Relaxed crystal structures

KB2C4N2 (P-6m2), relaxed in r2SCAN:
{"group": "P-6m2", "cell": {"a": 4.969, "c": 14.32}, "sites": [["K", "2g", 0, 0, 0.1945], ["C", "3j", 0.1667, 0.8333, 0], ["C", "3j", 0.8333, 0.1667, 0], ["C", "1c", "1/3", "2/3", 0], ["C", "1e", "2/3", "1/3", 0], ["B", "3k", 0.1668, 0.8332, 0.5], ["B", "1f", "2/3", "1/3", 0.5], ["N", "3k", 0.8334, 0.1666, 0.5], ["N", "1d", "1/3", "2/3", 0.5]]}

KB3C3N2 (P-6m2), relaxed in r2SCAN:
{"group": "P-6m2", "cell": {"a": 5.091, "c": 12.898}, "sites": [["K", "2g", 0, 0, 0.1949], ["C", "3j", 0.1613, 0.8387, 0], ["C", "3j", 0.8387, 0.1613, 0], ["B", "1c", "1/3", "2/3", 0], ["B", "1e", "2/3", "1/3", 0], ["B", "3k", 0.1668, 0.8332, 0.5], ["B", "1f", "2/3", "1/3", 0.5], ["N", "3k", 0.8334, 0.1666, 0.5], ["N", "1d", "1/3", "2/3", 0.5]]}

Hf3CBi2N (R3m), relaxed in r2SCAN:
{"group": "R3m", "cell": {"a": 3.347, "c": 41.815}, "sites": [["Hf", "3a", 0, 0, 0], ["Hf", "3a", 0, 0, 0.3928], ["Hf", "3a", 0, 0, 0.6082], ["Bi", "3a", 0, 0, 0.1196], ["Bi", "3a", 0, 0, 0.8826], ["C", "3a", 0, 0, 0.6986], ["N", "3a", 0, 0, 0.3014]]}

Hf3Pb2CN (R3m), relaxed in r2SCAN:
{"group": "R3m", "cell": {"a": 3.306, "c": 42.315}, "sites": [["Hf", "3a", 0, 0, 0], ["Hf", "3a", 0, 0, 0.3926], ["Hf", "3a", 0, 0, 0.6077], ["Pb", "3a", 0, 0, 0.1229], ["Pb", "3a", 0, 0, 0.8787], ["C", "3a", 0, 0, 0.6982], ["N", "3a", 0, 0, 0.3015]]}

Zr3Hg2CN (R3m), relaxed in r2SCAN:
{"group": "R3m", "cell": {"a": 3.347, "c": 36.399}, "sites": [["Zr", "3a", 0, 0, 0], ["Zr", "3a", 0, 0, 0.4031], ["Zr", "3a", 0, 0, 0.5982], ["Hg", "3a", 0, 0, 0.1353], ["Hg", "3a", 0, 0, 0.8671], ["C", "3a", 0, 0, 0.7047], ["N", "3a", 0, 0, 0.2956]]}

Ti4Hg2C2N (P-3m1), relaxed in r2SCAN:
{"group": "P-3m1", "cell": {"a": 3.106, "c": 14.238}, "sites": [["N", "1a", 0, 0, 0], ["Ti", "2d", "1/3", "2/3", 0.0816], ["C", "2d", "2/3", "1/3", 0.1739], ["Ti", "2c", 0, 0, 0.2464], ["Hg", "2d", "1/3", "2/3", 0.4097]]}

Zr4Tl2C2N (P-3m1), relaxed in r2SCAN:
{"group": "P-3m1", "cell": {"a": 3.337, "c": 15.615}, "sites": [["N", "1a", 0, 0, 0], ["Zr", "2d", "1/3", "2/3", 0.0862], ["C", "2d", "2/3", "1/3", 0.1726], ["Zr", "2c", 0, 0, 0.2499], ["Tl", "2d", "1/3", "2/3", 0.414]]}

Zr4Tl2C2N (R-3m), relaxed in r2SCAN:
{"group": "R-3m", "cell": {"a": 3.343, "c": 45.87}, "sites": [["N", "3a", 0, 0, 0], ["Zr", "6c", 0, 0, 0.6961], ["C", "6c", 0, 0, 0.3918], ["Zr", "6c", 0, 0, 0.0851], ["Tl", "6c", 0, 0, 0.806]]}

Zr4Pb3CN (P63mc), relaxed in r2SCAN:
{"group": "P6_3mc", "cell": {"a": 3.371, "c": 37.648}, "sites": [["Pb", "2b", "1/3", "2/3", 0.25], ["Zr", "2b", "1/3", "2/3", 0.8162], ["C", "2a", 0, 0, 0.3491], ["Zr", "2b", "1/3", "2/3", 0.382], ["Pb", "2b", "1/3", "2/3", 0.954], ["Zr", "2b", "1/3", "2/3", 0.6844], ["N", "2a", 0, 0, 0.1521], ["Zr", "2b", "1/3", "2/3", 0.1207], ["Pb", "2b", "1/3", "2/3", 0.5496]]}

Zr5Hg4C2N2 (P-3m1), relaxed in r2SCAN:
{"group": "P-3m1", "cell": {"a": 3.321, "c": 22.452}, "sites": [["Zr", "1a", 0, 0, 0], ["N", "2d", "1/3", "2/3", 0.0554], ["Zr", "2d", "2/3", "1/3", 0.1182], ["C", "2c", 0, 0, 0.178], ["Zr", "2d", "1/3", "2/3", 0.2314], ["Hg", "2d", "2/3", "1/3", 0.3382], ["Hg", "2d", "1/3", "2/3", 0.4461]]}

Zr5Hg2Pb2C2N2 (P-3m1), relaxed in r2SCAN:
{"group": "P-3m1", "cell": {"a": 3.331, "c": 23.893}, "sites": [["Zr", "1a", 0, 0, 0], ["N", "2d", "1/3", "2/3", 0.0519], ["Zr", "2d", "2/3", "1/3", 0.111], ["C", "2c", 0, 0, 0.167], ["Zr", "2d", "1/3", "2/3", 0.2172], ["Hg", "2d", "2/3", "1/3", 0.3172], ["Pb", "2d", "1/3", "2/3", 0.4286]]}

Zr5Hg2Tl2C2N2 (P-3m1), relaxed in r2SCAN:
{"group": "P-3m1", "cell": {"a": 3.333, "c": 23.388}, "sites": [["Zr", "1a", 0, 0, 0], ["N", "2d", "1/3", "2/3", 0.0531], ["Zr", "2d", "2/3", "1/3", 0.113], ["C", "2c", 0, 0, 0.1706], ["Zr", "2d", "1/3", "2/3", 0.2216], ["Hg", "2d", "2/3", "1/3", 0.323], ["Tl", "2d", "1/3", "2/3", 0.4365]]}

Zr5Hg4C2N2 (P3m1), relaxed in r2SCAN:
{"group": "P3m1", "cell": {"a": 3.309, "c": 22.749}, "sites": [["Zr", "1a", 0, 0, 0], ["N", "1b", "1/3", "2/3", 0.06], ["Zr", "1a", 0, 0, 0.1283], ["C", "1c", "2/3", "1/3", 0.1853], ["Zr", "1b", "1/3", "2/3", 0.2401], ["Hg", "1a", 0, 0, 0.3455], ["Hg", "1b", "1/3", "2/3", 0.4523], ["Hg", "1c", "2/3", "1/3", 0.5596], ["Hg", "1b", "1/3", "2/3", 0.6681], ["Zr", "1c", "2/3", "1/3", 0.7733], ["C", "1a", 0, 0, 0.8252], ["Zr", "1b", "1/3", "2/3", 0.8856], ["N", "1c", "2/3", "1/3", 0.9472]]}

Zr5Hg4C2N2 (R-3m), relaxed in r2SCAN:
{"group": "R-3m", "cell": {"a": 3.322, "c": 67.438}, "sites": [["Zr", "3a", 0, 0, 0], ["N", "6c", 0, 0, 0.3517], ["Zr", "6c", 0, 0, 0.706], ["C", "6c", 0, 0, 0.0593], ["Zr", "6c", 0, 0, 0.4103], ["Hg", "6c", 0, 0, 0.7795], ["Hg", "6c", 0, 0, 0.1484]]}
